Relaxed crystal structures

MgIr3O8 (Cmmm), relaxed in r2SCAN:
{"group": "Cmmm", "cell": {"a": 6.415, "b": 6.333, "c": 6.25}, "sites": [["Mg", "2a", 0, 0, 0], ["Ir", "2d", 0, 0, 0.5], ["Ir", "4l", 0, 0.5, 0.2482], ["O", "4g", 0.3139, 0, 0], ["O", "4h", 0.3085, 0, 0.5], ["O", "8n", 0, 0.198, 0.2568]]}

CuIr3O8 (Cmmm), relaxed in r2SCAN:
{"group": "Cmmm", "cell": {"a": 6.374, "b": 6.294, "c": 6.24}, "sites": [["Cu", "2a", 0, 0, 0], ["Ir", "2d", 0, 0, 0.5], ["Ir", "4l", 0, 0.5, 0.2476], ["O", "4g", 0.3097, 0, 0], ["O", "4h", 0.3072, 0, 0.5], ["O", "8n", 0, 0.1962, 0.254]]}

PdIr3O8 (Cmmm), relaxed in r2SCAN:
{"group": "Cmmm", "cell": {"a": 6.373, "b": 6.364, "c": 6.329}, "sites": [["Pd", "2a", 0, 0, 0], ["Ir", "2d", 0, 0, 0.5], ["Ir", "4l", 0, 0.5, 0.2506], ["O", "4g", 0.3127, 0, 0], ["O", "4h", 0.3075, 0, 0.5], ["O", "8n", 0, 0.1967, 0.257]]}

AgIr3O8 (Cmmm), relaxed in r2SCAN:
{"group": "Cmmm", "cell": {"a": 6.488, "b": 6.393, "c": 6.397}, "sites": [["Ag", "2a", 0, 0, 0], ["Ir", "2d", 0, 0, 0.5], ["Ir", "4l", 0, 0.5, 0.2516], ["O", "4g", 0.3204, 0, 0], ["O", "4h", 0.308, 0, 0.5], ["O", "8n", 0, 0.2042, 0.2719]]}

CdIr3O8 (Cmmm), relaxed in r2SCAN:
{"group": "Cmmm", "cell": {"a": 6.547, "b": 6.431, "c": 6.429}, "sites": [["Cd", "2a", 0, 0, 0], ["Ir", "2d", 0, 0, 0.5], ["Ir", "4l", 0, 0.5, 0.2524], ["O", "4g", 0.3254, 0, 0], ["O", "4h", 0.3097, 0, 0.5], ["O", "8n", 0, 0.2046, 0.275]]}

LiIr3O8 (Cmmm), relaxed in r2SCAN:
{"group": "Cmmm", "cell": {"a": 6.424, "b": 6.279, "c": 6.2}, "sites": [["Li", "2a", 0, 0, 0], ["Ir", "2d", 0, 0, 0.5], ["Ir", "4l", 0, 0.5, 0.2452], ["O", "4g", 0.3132, 0, 0], ["O", "4h", 0.3081, 0, 0.5], ["O", "8n", 0, 0.2008, 0.262]]}

MgIrH2 (P4/mmm), relaxed in PBEsol:
{"group": "P4/mmm", "cell": {"a": 3.49, "c": 3.047}, "sites": [["Ir", "1a", 0, 0, 0], ["Mg", "1d", 0.5, 0.5, 0.5], ["H", "2f", 0, 0.5, 0]]}

LiIr3O8 (C2/m), relaxed in r2SCAN:
{"group": "C2/m", "cell": {"a": 9.048, "b": 6.209, "c": 4.466, "beta": 89.02}, "sites": [["Li", "2a", 0, 0, 0], ["Ir", "2b", 0, 0.5, 0], ["Ir", "4f", 0.25, 0.25, 0.5], ["O", "4i", 0.1565, 0, 0.3167], ["O", "4i", 0.6618, 0, 0.2913], ["O", "8j", 0.0973, 0.2635, 0.7908]]}

AuIr3O8 (Cmmm), relaxed in r2SCAN:
{"group": "Cmmm", "cell": {"a": 6.365, "b": 6.405, "c": 6.475}, "sites": [["Au", "2a", 0, 0, 0], ["Ir", "2d", 0, 0, 0.5], ["Ir", "4l", 0, 0.5, 0.2547], ["O", "4g", 0.3155, 0, 0], ["O", "4h", 0.3092, 0, 0.5], ["O", "8n", 0, 0.2006, 0.2682]]}

IrBe2Al (Fm-3m), relaxed in PBEsol:
{"group": "Fm-3m", "cell": {"a": 5.585}, "sites": [["Ir", "4a", 0, 0, 0], ["Al", "4b", 0.5, 0.5, 0.5], ["Be", "8c", 0.25, 0.25, 0.25]]}

KIr4O8 (I4/m), relaxed in PBEsol:
{"group": "I4/m", "cell": {"a": 9.883, "c": 3.176}, "sites": [["K", "2b", 0, 0, 0.5], ["Ir", "8h", 0.3517, 0.1679, 0], ["O", "8h", 0.148, 0.2003, 0], ["O", "8h", 0.5481, 0.1609, 0]]}

AgIr3O8 (Immm), relaxed in r2SCAN:
{"group": "Immm", "cell": {"a": 6.477, "b": 6.384, "c": 6.427}, "sites": [["Ag", "2a", 0, 0, 0], ["Ir", "2c", 0.5, 0.5, 0], ["Ir", "4j", 0.5, 0, 0.2438], ["O", "4e", 0.3179, 0, 0], ["O", "4f", 0.1896, 0.5, 0], ["O", "8l", 0, 0.2038, 0.2732]]}

AgIr3O8 (C2/m), no spin, relaxed in r2SCAN:
{"group": "I2/m", "cell": {"a": 6.443, "b": 6.415, "c": 6.389, "beta": 87.15}, "sites": [["Ag", "2a", 0, 0, 0], ["Ir", "2b", 0, 0.5, 0], ["Ir", "4h", 0.5, 0.2438, 0], ["O", "4i", 0.3172, 0, 0.0318], ["O", "4i", 0.3099, 0.5, 0.0127], ["O", "8j", 0.98, 0.2727, 0.2043]]}

AgIr3O8 (C2/m), relaxed in r2SCAN:
{"group": "C2/m", "cell": {"a": 8.943, "b": 6.49, "c": 4.56, "beta": 90.15}, "sites": [["Ag", "2a", 0, 0, 0], ["Ir", "2b", 0, 0.5, 0], ["Ir", "4f", 0.25, 0.25, 0.5], ["O", "4i", 0.1456, 0, 0.3478], ["O", "4i", 0.6671, 0, 0.2874], ["O", "8j", 0.101, 0.2822, 0.792]]}

AgIr3O8 (P2), relaxed in r2SCAN:
{"group": "P2", "cell": {"a": 4.45, "b": 5.651, "c": 5.265, "beta": 88.75}, "sites": [["Ag", "1a", 0, 0.17, 0], ["Ir", "1b", 0, 0.8568, 0.5], ["Ir", "1c", 0.5, 0.6541, 0], ["Ir", "1d", 0.5, 0.3509, 0.5], ["O", "2e", 0.2913, 0.4068, 0.189], ["O", "2e", 0.2496, 0.1067, 0.6461], ["O", "2e", 0.7387, 0.6141, 0.3295], ["O", "2e", 0.7571, 0.8727, 0.8171]]}
